Relaxed crystal structures

KGdTe4 (P4/nbm), relaxed in PBE:
{"group": "P4/nbm", "origin": 2, "cell": {"a": 6.874, "c": 8.969}, "sites": [["K", "2a", 0.25, 0.25, 0], ["Gd", "2b", 0.25, 0.25, 0.5], ["Te", "8m", 0.1043, 0.8957, 0.7095]]}

KTbTe4 (P4/nbm), relaxed in PBE:
{"group": "P4/nbm", "origin": 2, "cell": {"a": 6.864, "c": 8.923}, "sites": [["K", "2a", 0.25, 0.25, 0], ["Tb", "2b", 0.25, 0.25, 0.5], ["Te", "8m", 0.1039, 0.8961, 0.7077]]}

RbGdTe4 (P4/nbm), relaxed in PBE:
{"group": "P4/nbm", "origin": 2, "cell": {"a": 6.894, "c": 9.293}, "sites": [["Rb", "2a", 0.25, 0.25, 0], ["Gd", "2b", 0.25, 0.25, 0.5], ["Te", "8m", 0.1047, 0.8953, 0.7013]]}

BaSrTe4 (P4/nbm), relaxed in PBE:
{"group": "P4/nbm", "origin": 2, "cell": {"a": 7.128, "c": 8.84}, "sites": [["Ba", "2a", 0.25, 0.25, 0], ["Sr", "2b", 0.25, 0.25, 0.5], ["Te", "8m", 0.1098, 0.8902, 0.7381]]}

BaEuTe4 (P4/nbm), relaxed in PBE:
{"group": "P4/nbm", "origin": 2, "cell": {"a": 7.067, "c": 8.671}, "sites": [["Ba", "2a", 0.25, 0.25, 0], ["Eu", "2b", 0.25, 0.25, 0.5], ["Te", "8m", 0.1071, 0.8929, 0.7293]]}

BaYbTe4 (P4/nbm), relaxed in PBE:
{"group": "P4/nbm", "origin": 2, "cell": {"a": 6.988, "c": 8.513}, "sites": [["Ba", "2a", 0.25, 0.25, 0], ["Yb", "2b", 0.25, 0.25, 0.5], ["Te", "8m", 0.1049, 0.8951, 0.7209]]}

BaLaTe4 (P4/nbm), relaxed in PBE:
{"group": "P4/nbm", "origin": 2, "cell": {"a": 7.107, "c": 8.625}, "sites": [["Ba", "2a", 0.25, 0.25, 0], ["La", "2b", 0.25, 0.25, 0.5], ["Te", "8m", 0.101, 0.899, 0.7268]]}

CsLaTe4 (P4/nbm), relaxed in PBE:
{"group": "P4/nbm", "origin": 2, "cell": {"a": 7.039, "c": 9.785}, "sites": [["Cs", "2a", 0.25, 0.25, 0], ["La", "2b", 0.25, 0.25, 0.5], ["Te", "8m", 0.1078, 0.8922, 0.7]]}

BaCaTe4 (P4/nbm), relaxed in PBE:
{"group": "P4/nbm", "origin": 2, "cell": {"a": 7.025, "c": 8.612}, "sites": [["Ba", "2a", 0.25, 0.25, 0], ["Ca", "2b", 0.25, 0.25, 0.5], ["Te", "8m", 0.1076, 0.8924, 0.7266]]}

BaTe2 (I4/mcm), relaxed in PBE:
{"group": "I4/mcm", "cell": {"a": 7.214, "c": 9.122}, "sites": [["Ba", "4a", 0, 0, 0.25], ["Te", "8h", 0.1386, 0.6386, 0]]}
